Relaxed surfaces of Co2SbGe3O12 (P21)

Miller indices refer to the conventional cell with roughly a = 4.8 Å, b = 13.1 Å, c = 5.3 Å, beta = 90.2°. A slab's termination, or an adsorbate's site, needn't be the most stable one. Unless it was free, the lattice is the bulk crystal's, which may come from another functional.

A (10-1) slab with H added as an adsorbate (Co16Ge24HO96Sb8, net moment 13 μB), relaxed in r2SCAN+U with the first 39 atoms held:
145
Lattice="7.2258 0 0 0 12.9692 0 0 0 30.216" pbc="T T F"
O 3.82 1.015 5.923
O 1.181 11.826 6.216
Co 2.487 0.028 6.299
O 6.424 1.529 6.665
O 6.24 10.14 6.682
O 3.472 3.251 7.173
Ge 4.779 2.06 7.274
O 3.449 11.782 7.428
O 1.7 5.49 7.539
Ge 4.944 10.917 7.641
O 1.796 0.992 7.683
O 1.935 9.348 7.676
Sb 0.564 10.765 7.775
Ge 0.252 2.019 8.04
Co 0.398 6.501 8.109
O 6.063 3.258 8.247
O 6.306 7.587 8.163
O 6.166 12.014 8.291
O 4.51 5.337 8.605
O 4.454 9.494 8.604
O 4.433 1.004 8.669
Sb 2.865 4.345 8.706
Co 2.87 0.008 8.989
O 1.327 3.148 9.056
Ge 2.775 8.698 9.152
O 1.386 11.784 9.251
O 1.408 7.504 9.356
O 7.145 5.466 9.529
O 7.075 9.816 9.493
O 7.141 1.154 9.572
Ge 5.617 4.354 9.656
Ge 5.702 8.485 9.684
Co 5.63 0.051 9.804
O 4.04 7.612 9.936
O 4.111 11.926 9.955
O 4.037 3.296 10.052
O 2.41 5.478 10.434
O 2.427 1.17 10.453
O 2.404 9.825 10.495
Co 0.93 6.469 10.792
Ge 0.84 2.09 10.867
Ge 0.717 10.887 10.863
O 6.623 3.314 10.98
O 6.62 7.59 11.02
O 6.507 11.955 11.094
O 5.156 5.342 11.215
O 5.101 1.012 11.306
O 5.166 9.542 11.273
Ge 3.656 2.1 11.458
Co 3.636 6.481 11.507
Sb 3.713 10.876 11.542
O 2.057 3.171 11.823
O 2.107 7.501 11.833
O 1.992 11.864 11.865
O 0.435 1.055 12.305
O 0.536 5.347 12.253
O 0.461 9.646 12.263
Co 6.094 0.05 12.59
Sb 6.046 4.335 12.617
Ge 6.104 8.57 12.611
O 4.532 3.099 12.828
O 4.601 7.483 12.829
O 4.569 11.866 12.949
O 3.242 5.463 13.04
O 3.1 1.15 13.106
O 3.131 9.794 13.14
Ge 1.783 4.363 13.238
Ge 1.69 8.542 13.293
Co 1.631 0.062 13.377
O 0.082 7.645 13.625
O 0.104 12.021 13.612
O 0.115 3.318 13.708
O 5.647 9.803 14.007
O 5.678 1.162 14.098
O 5.664 5.528 14.103
Co 4.14 6.536 14.34
Ge 4.074 2.072 14.428
Ge 3.979 10.841 14.488
O 2.632 3.313 14.583
O 2.664 7.626 14.608
O 2.517 11.949 14.674
O 1.194 5.376 14.778
O 1.16 0.999 14.889
O 1.235 9.583 14.888
Ge 6.881 2.092 15.11
Co 6.898 6.528 15.134
Sb 6.947 10.82 15.082
O 5.328 7.532 15.411
O 5.307 3.164 15.467
O 5.226 11.827 15.47
O 3.646 1.013 15.88
O 3.783 5.375 15.859
O 3.698 9.649 15.891
Sb 2.059 4.4 16.193
Ge 2.115 8.569 16.25
Co 2.119 12.956 16.201
O 0.678 7.492 16.413
O 0.622 3.032 16.455
O 0.597 11.813 16.514
O 6.504 5.466 16.633
O 6.366 1.108 16.7
O 6.362 9.778 16.696
Ge 5.058 4.415 16.889
Ge 4.914 8.553 16.864
Co 4.827 12.961 16.919
O 3.359 3.319 17.219
O 3.335 7.649 17.263
O 3.327 11.951 17.286
O 1.699 9.797 17.671
O 1.701 1.062 17.849
O 1.677 5.439 17.782
Co 0.164 6.54 17.927
Ge 0.028 2.045 18.042
Ge 0.062 10.758 18.029
O 5.891 7.645 18.129
O 5.917 3.337 18.238
O 5.834 11.964 18.162
O 4.342 1.014 18.357
O 4.399 5.281 18.484
Ge 3 2.241 18.592
O 4.464 9.613 18.578
H 1.392 12.765 18.704
Co 2.928 6.497 18.765
Sb 2.942 10.75 18.969
O 1.328 3.01 19.093
O 1.365 7.506 19.071
O 1.246 11.855 19.11
O 6.849 5.536 19.438
O 6.684 1.087 19.548
O 6.871 9.813 19.48
Co 5.346 0.011 19.602
Ge 5.546 8.476 19.682
Sb 5.221 4.305 20.015
O 4.042 7.49 20.047
O 3.857 2.849 20.052
Ge 0.866 4.453 20.08
O 4.032 11.956 20.136
O 2.352 5.313 20.298
O 2.255 9.788 20.503
Ge 1.092 8.424 20.587
O 6.818 3.62 21.007
O 6.611 8.03 21.053
Co 3.33 6.508 21.533
O 4.64 5.245 21.586
O 1.941 7.549 21.916

A (10-1) slab with H added as an adsorbate (Co16Ge24HO96Sb8, net moment 17 μB), relaxed in r2SCAN+U with the first 39 atoms held:
145
Lattice="7.2258 0 0 0 12.9692 0 0 0 30.216" pbc="T T F"
O 3.82 1.015 5.923
O 1.181 11.826 6.216
Co 2.487 0.028 6.299
O 6.424 1.529 6.665
O 6.24 10.14 6.682
O 3.472 3.251 7.173
Ge 4.779 2.06 7.274
O 3.449 11.782 7.428
O 1.7 5.49 7.539
Ge 4.944 10.917 7.641
O 1.796 0.992 7.683
O 1.935 9.348 7.676
Sb 0.564 10.765 7.775
Ge 0.252 2.019 8.04
Co 0.398 6.501 8.109
O 6.063 3.258 8.247
O 6.306 7.587 8.163
O 6.166 12.014 8.291
O 4.51 5.337 8.605
O 4.454 9.494 8.604
O 4.433 1.004 8.669
Sb 2.865 4.345 8.706
Co 2.87 0.008 8.989
O 1.327 3.148 9.056
Ge 2.775 8.698 9.152
O 1.386 11.784 9.251
O 1.408 7.504 9.356
O 7.145 5.466 9.529
O 7.075 9.816 9.493
O 7.141 1.154 9.572
Ge 5.617 4.354 9.656
Ge 5.702 8.485 9.684
Co 5.63 0.051 9.804
O 4.04 7.612 9.936
O 4.111 11.926 9.955
O 4.037 3.296 10.052
O 2.41 5.478 10.434
O 2.427 1.17 10.453
O 2.404 9.825 10.495
Co 0.929 6.468 10.792
Ge 0.841 2.092 10.865
Ge 0.719 10.89 10.86
O 6.623 3.315 10.981
O 6.619 7.588 11.022
O 6.509 11.956 11.092
O 5.155 5.341 11.22
O 5.103 1.015 11.304
O 5.166 9.539 11.272
Ge 3.657 2.101 11.46
Co 3.636 6.479 11.508
Sb 3.714 10.874 11.54
O 2.057 3.174 11.824
O 2.107 7.5 11.83
O 1.994 11.866 11.862
O 0.437 1.059 12.303
O 0.532 5.347 12.255
O 0.464 9.645 12.259
Co 6.097 0.053 12.587
Sb 6.043 4.329 12.623
Ge 6.106 8.571 12.613
O 4.528 3.097 12.833
O 4.598 7.484 12.832
O 4.574 11.867 12.94
O 3.239 5.467 13.046
O 3.102 1.148 13.1
O 3.131 9.8 13.142
Ge 1.777 4.362 13.241
Ge 1.689 8.548 13.281
Co 1.634 0.065 13.372
O 0.085 7.643 13.627
O 0.112 12.024 13.602
O 0.112 3.32 13.718
O 5.654 9.792 13.997
O 5.681 1.166 14.096
O 5.656 5.533 14.111
Co 4.134 6.544 14.341
Ge 4.065 2.049 14.436
Ge 3.988 10.864 14.488
O 2.633 3.32 14.585
O 2.656 7.635 14.605
O 2.521 11.957 14.673
O 1.187 5.383 14.781
O 1.171 1.002 14.881
O 1.219 9.592 14.885
Ge 6.884 2.071 15.126
Co 6.892 6.532 15.142
Sb 6.93 10.839 15.073
O 5.329 7.539 15.421
O 5.239 11.819 15.447
O 5.303 3.166 15.461
O 3.647 1.023 15.885
O 3.769 5.385 15.887
O 3.7 9.666 15.881
Sb 2.044 4.393 16.189
Ge 2.101 8.605 16.223
Co 2.127 12.963 16.204
O 0.682 7.484 16.436
O 0.621 3.047 16.462
O 0.608 11.806 16.507
O 6.464 5.474 16.65
O 6.403 1.128 16.703
O 6.373 9.776 16.712
Ge 4.932 8.588 16.848
Ge 5.045 4.379 16.854
Co 4.841 12.966 16.931
O 3.354 3.335 17.249
O 3.342 7.711 17.232
O 3.31 11.933 17.306
O 1.697 9.776 17.7
O 1.629 5.391 17.788
O 1.7 1.08 17.864
Co 0.139 6.512 17.944
Ge 0.024 2.044 18.035
Ge 0.076 10.799 18.015
O 5.895 3.353 18.245
O 5.861 7.635 18.168
O 5.846 11.944 18.183
O 4.328 1.036 18.39
O 4.345 5.285 18.527
Ge 2.997 2.235 18.614
O 4.483 9.612 18.627
Co 2.964 6.557 18.695
H 1.371 12.782 18.72
Sb 2.97 10.818 18.93
O 1.301 3.009 19.147
O 1.344 7.453 19.12
O 1.234 11.87 19.123
O 6.822 5.509 19.478
O 6.945 9.78 19.477
Co 5.338 0.04 19.596
O 6.687 1.104 19.55
Ge 5.554 8.51 19.707
Sb 5.196 4.278 19.998
O 3.82 2.889 20.094
O 4.024 7.559 20.126
Ge 0.804 4.401 20.17
O 4.044 11.966 20.16
Ge 1.025 8.579 20.469
O 2.289 9.82 20.482
O 2.264 5.2 20.56
O 6.709 3.609 21.08
O 6.622 8.069 21.087
Co 3.265 6.526 21.44
O 4.609 5.391 21.526
O 1.985 7.591 21.822

A (10-1) slab with H added as an adsorbate (Co16Ge24HO96Sb8, net moment 15 μB), relaxed in r2SCAN+U with the first 39 atoms held:
145
Lattice="7.2258 0 0 0 12.9692 0 0 0 30.216" pbc="T T F"
O 3.82 1.015 5.923
O 1.181 11.826 6.216
Co 2.487 0.028 6.299
O 6.424 1.529 6.665
O 6.24 10.14 6.682
O 3.472 3.251 7.173
Ge 4.779 2.06 7.274
O 3.449 11.782 7.428
O 1.7 5.49 7.539
Ge 4.944 10.917 7.641
O 1.796 0.992 7.683
O 1.935 9.348 7.676
Sb 0.564 10.765 7.775
Ge 0.252 2.019 8.04
Co 0.398 6.501 8.109
O 6.063 3.258 8.247
O 6.306 7.587 8.163
O 6.166 12.014 8.291
O 4.51 5.337 8.605
O 4.454 9.494 8.604
O 4.433 1.004 8.669
Sb 2.865 4.345 8.706
Co 2.87 0.008 8.989
O 1.327 3.148 9.056
Ge 2.775 8.698 9.152
O 1.386 11.784 9.251
O 1.408 7.504 9.356
O 7.145 5.466 9.529
O 7.075 9.816 9.493
O 7.141 1.154 9.572
Ge 5.617 4.354 9.656
Ge 5.702 8.485 9.684
Co 5.63 0.051 9.804
O 4.04 7.612 9.936
O 4.111 11.926 9.955
O 4.037 3.296 10.052
O 2.41 5.478 10.434
O 2.427 1.17 10.453
O 2.404 9.825 10.495
Co 0.931 6.475 10.794
Ge 0.823 2.104 10.854
Ge 0.738 10.875 10.865
O 6.617 3.331 10.97
O 6.619 7.596 11.023
O 6.508 11.97 11.1
O 5.155 5.353 11.214
O 5.104 1.003 11.314
O 5.167 9.552 11.275
Ge 3.642 2.132 11.484
Co 3.633 6.485 11.512
Sb 3.707 10.872 11.55
O 2.04 3.174 11.826
O 2.103 7.508 11.839
O 1.997 11.825 11.825
O 0.357 1.083 12.27
O 0.54 5.359 12.257
O 0.452 9.646 12.27
Co 6.088 0.075 12.585
Sb 6.058 4.358 12.622
Ge 6.095 8.575 12.622
O 4.559 3.133 12.828
O 4.592 7.491 12.832
O 4.593 11.888 12.946
O 3.23 5.471 13.048
O 3.174 1.218 13.103
O 3.138 9.805 13.161
Ge 1.772 4.367 13.259
Ge 1.685 8.551 13.31
Co 1.706 0.078 13.389
O 0.075 7.652 13.634
O 0.033 12.013 13.594
O 0.122 3.329 13.719
O 5.622 9.795 14.026
O 5.701 1.169 14.093
O 5.656 5.542 14.111
Co 4.124 6.546 14.348
Ge 4.09 2.098 14.446
Ge 3.976 10.835 14.542
O 2.634 3.329 14.597
O 2.657 7.64 14.626
O 2.558 11.922 14.742
O 1.186 5.392 14.793
O 1.219 9.596 14.902
O 1.147 1.021 14.979
Co 6.885 6.541 15.142
Sb 6.923 10.837 15.089
Ge 6.918 2.082 15.169
O 5.313 7.535 15.425
O 5.315 3.168 15.467
O 5.225 11.829 15.498
O 3.664 1.025 15.901
O 3.766 5.384 15.869
O 3.693 9.637 15.935
Co 2.12 -0.001 16.244
Sb 2.04 4.401 16.207
Ge 2.088 8.608 16.293
O 0.656 7.512 16.429
O 0.596 3.084 16.513
O 0.589 11.826 16.512
O 6.476 5.485 16.64
O 6.356 1.135 16.74
O 6.354 9.772 16.715
Ge 5.038 4.422 16.879
Ge 4.907 8.554 16.87
Co 4.829 0.003 16.967
O 3.353 3.343 17.238
O 3.311 7.656 17.289
O 3.323 11.959 17.332
O 1.698 9.833 17.714
O 1.652 5.464 17.785
O 1.692 1.089 17.882
Co 0.132 6.548 17.931
Ge 0.038 10.824 18.024
Ge 0.004 2.029 18.115
O 5.85 7.64 18.165
O 5.807 11.944 18.2
O 5.89 3.377 18.252
O 4.342 1.05 18.397
O 4.363 5.324 18.49
Ge 3 2.24 18.604
O 4.439 9.605 18.652
Co 2.883 6.509 18.755
H 1.338 12.795 18.77
Sb 2.952 10.84 19.025
O 1.327 3.057 19.121
O 1.321 7.512 19.059
O 1.202 11.876 19.144
O 6.824 5.555 19.446
O 6.912 9.778 19.476
O 6.733 1.155 19.608
Co 5.338 0.057 19.715
Ge 5.509 8.513 19.692
Sb 5.198 4.316 19.974
O 3.826 2.907 20.083
Ge 0.824 4.459 20.1
O 3.958 7.509 20.058
O 3.962 11.955 20.241
O 2.312 5.34 20.317
Ge 0.981 8.563 20.454
O 2.236 9.799 20.53
O 6.752 3.704 21.07
O 6.564 8.046 21.066
Co 3.271 6.55 21.448
O 4.579 5.388 21.531
O 1.937 7.548 21.811

A (10-1) slab with H added as an adsorbate (Co16Ge24HO96Sb8, net moment 11 μB), relaxed in r2SCAN+U with the first 39 atoms held:
145
Lattice="7.2258 0 0 0 12.9692 0 0 0 30.216" pbc="T T F"
O 3.82 1.015 5.923
O 1.181 11.826 6.216
Co 2.487 0.028 6.299
O 6.424 1.529 6.665
O 6.24 10.14 6.682
O 3.472 3.251 7.173
Ge 4.779 2.06 7.274
O 3.449 11.782 7.428
O 1.7 5.49 7.539
Ge 4.944 10.917 7.641
O 1.796 0.992 7.683
O 1.935 9.348 7.676
Sb 0.564 10.765 7.775
Ge 0.252 2.019 8.04
Co 0.398 6.501 8.109
O 6.063 3.258 8.247
O 6.306 7.587 8.163
O 6.166 12.014 8.291
O 4.51 5.337 8.605
O 4.454 9.494 8.604
O 4.433 1.004 8.669
Sb 2.865 4.345 8.706
Co 2.87 0.008 8.989
O 1.327 3.148 9.056
Ge 2.775 8.698 9.152
O 1.386 11.784 9.251
O 1.408 7.504 9.356
O 7.145 5.466 9.529
O 7.075 9.816 9.493
O 7.141 1.154 9.572
Ge 5.617 4.354 9.656
Ge 5.702 8.485 9.684
Co 5.63 0.051 9.804
O 4.04 7.612 9.936
O 4.111 11.926 9.955
O 4.037 3.296 10.052
O 2.41 5.478 10.434
O 2.427 1.17 10.453
O 2.404 9.825 10.495
Co 0.929 6.471 10.792
Ge 0.839 2.088 10.867
Ge 0.718 10.887 10.862
O 6.622 3.314 10.979
O 6.619 7.592 11.022
O 6.508 11.953 11.093
O 5.154 5.344 11.214
O 5.103 1.011 11.305
O 5.165 9.543 11.274
Ge 3.658 2.097 11.457
Co 3.635 6.484 11.505
Sb 3.712 10.876 11.544
O 2.057 3.17 11.821
O 2.105 7.503 11.835
O 1.992 11.863 11.867
O 0.533 5.348 12.249
O 0.437 1.051 12.305
O 0.461 9.647 12.265
Co 6.098 0.044 12.589
Sb 6.043 4.336 12.615
Ge 6.103 8.577 12.614
O 4.532 3.096 12.827
O 4.597 7.491 12.828
O 4.573 11.865 12.949
O 3.24 5.467 13.037
O 3.103 1.145 13.104
O 3.131 9.797 13.146
Ge 1.782 4.364 13.227
Ge 1.689 8.547 13.297
Co 1.631 0.056 13.381
O 0.08 7.648 13.626
O 0.104 12.017 13.619
O 0.115 3.319 13.7
O 5.647 9.804 14.016
O 5.682 1.158 14.091
O 5.659 5.534 14.097
Co 4.133 6.546 14.336
Ge 4.075 2.055 14.425
Ge 3.982 10.851 14.494
O 2.636 3.313 14.574
O 2.66 7.632 14.614
O 2.522 11.95 14.68
O 1.191 5.381 14.769
O 1.169 1.005 14.886
O 1.226 9.585 14.897
Ge 6.887 2.084 15.095
Co 6.89 6.532 15.128
Sb 6.938 10.825 15.103
O 5.322 7.538 15.415
O 5.312 3.161 15.453
O 5.225 11.828 15.48
O 3.669 1.02 15.892
O 3.781 5.381 15.85
O 3.693 9.655 15.905
Co 2.135 0.001 16.211
Sb 2.065 4.399 16.17
Ge 2.096 8.59 16.265
O 0.61 3.065 16.431
O 0.657 7.496 16.414
O 0.597 11.83 16.508
O 6.484 5.464 16.626
O 6.382 1.11 16.696
O 6.357 9.786 16.732
Ge 5.052 4.397 16.854
Ge 4.91 8.57 16.857
Co 4.842 12.958 16.962
O 3.383 3.346 17.216
O 3.32 7.648 17.263
O 3.338 11.976 17.303
O 1.698 9.798 17.679
O 1.755 1.138 17.768
O 1.656 5.441 17.759
Co 0.133 6.533 17.914
Ge 0.092 2.029 17.995
O 5.842 7.629 18.147
Ge 0.084 10.836 18.052
O 5.939 3.315 18.243
O 5.789 11.918 18.215
O 4.402 1.027 18.401
O 4.388 5.295 18.468
Ge 3.035 2.208 18.554
Co 2.891 6.489 18.73
O 4.407 9.604 18.652
O 1.326 7.485 19.047
Sb 2.874 10.834 19.003
O 1.344 3.022 19.09
O 1.191 11.833 19.121
O 6.833 5.526 19.433
H 0.412 0.232 19.451
O 6.925 0.951 19.504
O 6.899 9.741 19.472
Ge 5.494 8.501 19.674
Co 5.32 12.93 19.718
O 3.851 2.868 20.05
Sb 5.212 4.292 19.953
O 3.953 7.474 20.036
Ge 0.834 4.422 20.067
O 3.962 11.934 20.216
O 2.322 5.295 20.29
Ge 0.966 8.536 20.441
O 2.248 9.745 20.535
O 6.765 3.637 21.025
O 6.55 8.003 21.049
Co 3.273 6.512 21.425
O 4.59 5.349 21.51
O 1.934 7.494 21.795

A (10-1) slab with H added as an adsorbate (Co16Ge24HO96Sb8, net moment 15 μB), relaxed in r2SCAN+U with the first 39 atoms held:
145
Lattice="7.2258 0 0 0 12.9692 0 0 0 30.216" pbc="T T F"
O 3.82 1.015 5.923
O 1.181 11.826 6.216
Co 2.487 0.028 6.299
O 6.424 1.529 6.665
O 6.24 10.14 6.682
O 3.472 3.251 7.173
Ge 4.779 2.06 7.274
O 3.449 11.782 7.428
O 1.7 5.49 7.539
Ge 4.944 10.917 7.641
O 1.796 0.992 7.683
O 1.935 9.348 7.676
Sb 0.564 10.765 7.775
Ge 0.252 2.019 8.04
Co 0.398 6.501 8.109
O 6.063 3.258 8.247
O 6.306 7.587 8.163
O 6.166 12.014 8.291
O 4.51 5.337 8.605
O 4.454 9.494 8.604
O 4.433 1.004 8.669
Sb 2.865 4.345 8.706
Co 2.87 0.008 8.989
O 1.327 3.148 9.056
Ge 2.775 8.698 9.152
O 1.386 11.784 9.251
O 1.408 7.504 9.356
O 7.145 5.466 9.529
O 7.075 9.816 9.493
O 7.141 1.154 9.572
Ge 5.617 4.354 9.656
Ge 5.702 8.485 9.684
Co 5.63 0.051 9.804
O 4.04 7.612 9.936
O 4.111 11.926 9.955
O 4.037 3.296 10.052
O 2.41 5.478 10.434
O 2.427 1.17 10.453
O 2.404 9.825 10.495
Co 0.93 6.471 10.793
Ge 0.839 2.094 10.862
Ge 0.719 10.886 10.863
O 6.621 3.318 10.977
O 6.621 7.592 11.023
O 6.508 11.952 11.092
O 5.153 5.347 11.213
O 5.101 1.01 11.304
O 5.167 9.542 11.275
Ge 3.657 2.098 11.459
Co 3.635 6.484 11.507
Sb 3.712 10.874 11.543
O 2.055 3.173 11.822
O 2.107 7.503 11.837
O 1.992 11.859 11.864
O 0.422 1.056 12.292
O 0.533 5.352 12.251
O 0.465 9.645 12.268
Co 6.09 0.043 12.588
Sb 6.04 4.34 12.614
Ge 6.11 8.576 12.615
O 4.533 3.098 12.828
O 4.603 7.487 12.833
O 4.579 11.858 12.948
O 3.243 5.465 13.042
O 3.105 1.146 13.098
O 3.138 9.79 13.146
Ge 1.779 4.365 13.231
Ge 1.697 8.544 13.303
Co 1.614 0.07 13.363
O 0.087 7.649 13.632
O 0.101 12.014 13.613
O 0.107 3.33 13.702
O 5.656 9.801 14.02
O 5.665 1.154 14.098
O 5.663 5.533 14.104
Co 4.139 6.545 14.341
Ge 4.066 2.048 14.421
Ge 3.993 10.849 14.492
O 2.64 3.309 14.582
O 2.67 7.632 14.623
O 2.537 11.956 14.663
O 1.14 1.033 14.832
O 1.201 5.378 14.775
O 1.242 9.587 14.904
Ge 6.88 2.085 15.093
Co 6.9 6.53 15.133
Sb 6.953 10.821 15.104
O 5.334 7.535 15.42
O 5.306 3.15 15.466
O 5.247 11.824 15.485
O 3.668 0.984 15.912
O 3.787 5.38 15.86
O 3.712 9.654 15.909
Sb 2.071 4.396 16.18
Co 2.14 12.958 16.245
Ge 2.112 8.593 16.282
O 0.622 3.057 16.444
O 0.674 7.495 16.42
O 0.637 11.828 16.511
O 6.495 5.46 16.633
O 6.4 1.11 16.711
O 6.383 9.787 16.74
Ge 5.059 4.398 16.864
Ge 4.933 8.569 16.858
Co 4.869 12.923 16.982
O 3.393 3.337 17.223
O 3.344 7.659 17.28
O 3.427 11.9 17.383
O 1.726 9.794 17.699
O 1.768 1.138 17.828
O 1.673 5.446 17.764
Co 0.148 6.534 17.92
Ge 0.1 2.04 18.019
Ge 0.127 10.823 18.078
O 5.858 7.632 18.154
O 5.873 11.932 18.233
O 5.945 3.316 18.257
O 4.412 1.025 18.414
O 4.399 5.29 18.479
Ge 3.047 2.226 18.582
Co 2.909 6.489 18.742
O 4.44 9.615 18.704
O 1.359 3.052 19.094
O 1.342 7.481 19.058
Sb 2.907 10.823 19.07
O 1.233 11.822 19.149
O 6.846 5.531 19.44
O 6.931 9.724 19.491
H 0.428 0.338 19.575
O 6.926 1.019 19.578
Ge 5.516 8.491 19.691
Co 5.286 12.933 19.709
Sb 5.23 4.299 19.968
O 3.872 2.869 20.071
Ge 0.848 4.436 20.086
O 3.972 7.465 20.052
O 2.343 5.298 20.302
O 3.977 11.92 20.322
Ge 0.98 8.521 20.461
O 2.265 9.722 20.581
O 6.783 3.655 21.047
O 6.565 7.989 21.068
Co 3.292 6.508 21.443
O 4.609 5.345 21.528
O 1.947 7.479 21.815

A (10-1) slab with H added as an adsorbate (Co16Ge24HO96Sb8, net moment 15 μB), relaxed in r2SCAN+U with the first 39 atoms held:
145
Lattice="7.2258 0 0 0 12.9692 0 0 0 30.216" pbc="T T F"
O 3.82 1.015 5.923
O 1.181 11.826 6.216
Co 2.487 0.028 6.299
O 6.424 1.529 6.665
O 6.24 10.14 6.682
O 3.472 3.251 7.173
Ge 4.779 2.06 7.274
O 3.449 11.782 7.428
O 1.7 5.49 7.539
Ge 4.944 10.917 7.641
O 1.796 0.992 7.683
O 1.935 9.348 7.676
Sb 0.564 10.765 7.775
Ge 0.252 2.019 8.04
Co 0.398 6.501 8.109
O 6.063 3.258 8.247
O 6.306 7.587 8.163
O 6.166 12.014 8.291
O 4.51 5.337 8.605
O 4.454 9.494 8.604
O 4.433 1.004 8.669
Sb 2.865 4.345 8.706
Co 2.87 0.008 8.989
O 1.327 3.148 9.056
Ge 2.775 8.698 9.152
O 1.386 11.784 9.251
O 1.408 7.504 9.356
O 7.145 5.466 9.529
O 7.075 9.816 9.493
O 7.141 1.154 9.572
Ge 5.617 4.354 9.656
Ge 5.702 8.485 9.684
Co 5.63 0.051 9.804
O 4.04 7.612 9.936
O 4.111 11.926 9.955
O 4.037 3.296 10.052
O 2.41 5.478 10.434
O 2.427 1.17 10.453
O 2.404 9.825 10.495
Co 0.929 6.472 10.791
Ge 0.839 2.088 10.867
Ge 0.718 10.888 10.863
O 6.623 3.315 10.979
O 6.619 7.591 11.022
O 6.508 11.954 11.094
O 5.154 5.344 11.217
O 5.104 1.014 11.305
O 5.165 9.543 11.273
Ge 3.658 2.097 11.459
Co 3.635 6.483 11.508
Sb 3.711 10.876 11.541
O 2.057 3.172 11.819
O 2.105 7.502 11.835
O 1.991 11.864 11.866
O 0.532 5.35 12.249
O 0.436 1.056 12.306
O 0.462 9.644 12.266
Co 6.098 0.049 12.59
Sb 6.044 4.335 12.616
Ge 6.101 8.579 12.614
O 4.533 3.099 12.829
O 4.596 7.489 12.833
O 4.571 11.868 12.944
O 3.239 5.467 13.043
O 3.105 1.148 13.105
O 3.13 9.796 13.142
Ge 1.778 4.365 13.225
Ge 1.689 8.544 13.296
Co 1.63 0.061 13.382
O 0.076 7.643 13.624
O 0.106 12.018 13.615
O 0.115 3.324 13.704
O 5.651 9.806 14.007
O 5.684 1.166 14.097
O 5.661 5.534 14.104
Co 4.135 6.543 14.345
Ge 4.078 2.058 14.427
Ge 3.982 10.858 14.482
O 2.635 3.315 14.57
O 2.653 7.627 14.62
O 2.518 11.949 14.678
O 1.187 5.388 14.774
O 1.168 1.008 14.887
O 1.223 9.566 14.896
Ge 6.887 2.087 15.113
Co 6.88 6.536 15.126
Sb 6.944 10.827 15.101
O 5.322 7.538 15.416
O 5.312 3.172 15.469
O 5.228 11.826 15.466
O 3.664 1.019 15.888
O 3.785 5.378 15.862
O 3.697 9.659 15.882
Sb 2.068 4.392 16.163
Co 2.125 12.965 16.218
Ge 2.125 8.608 16.26
O 0.608 3.08 16.437
O 0.661 7.485 16.424
O 0.598 11.818 16.508
O 6.486 5.481 16.648
O 6.394 1.118 16.7
O 6.367 9.76 16.707
Ge 5.045 4.385 16.9
Ge 4.905 8.596 16.862
Co 4.836 12.948 16.93
O 3.373 3.35 17.224
O 3.336 7.646 17.253
O 3.327 11.962 17.296
O 1.654 5.478 17.742
O 1.687 9.778 17.66
O 1.745 1.133 17.778
Co 0.148 6.559 17.908
Ge 0.081 2.029 18.022
O 5.886 7.62 18.131
Ge 0.064 10.816 18.068
O 5.796 11.92 18.172
O 5.933 3.32 18.264
O 4.394 1.028 18.373
O 4.399 5.289 18.484
Ge 3.019 2.207 18.561
O 4.413 9.609 18.589
Co 2.914 6.502 18.747
O 1.32 7.497 19.033
Sb 2.855 10.797 19.005
O 1.345 3.044 19.06
O 1.19 11.818 19.109
O 6.86 5.55 19.385
H 0.404 0.276 19.526
O 6.852 9.746 19.473
O 6.91 0.975 19.55
Ge 5.479 8.491 19.685
Co 5.253 12.917 19.666
O 3.846 2.833 20.049
Sb 5.181 4.297 20.018
Ge 0.867 4.452 20.048
O 4.003 7.463 20.026
O 3.936 11.893 20.24
O 2.349 5.317 20.255
O 2.236 9.705 20.506
Ge 0.996 8.442 20.57
O 6.808 3.675 20.995
O 6.532 7.985 21.051
Co 3.281 6.509 21.526
O 4.606 5.245 21.58
O 1.853 7.502 21.87
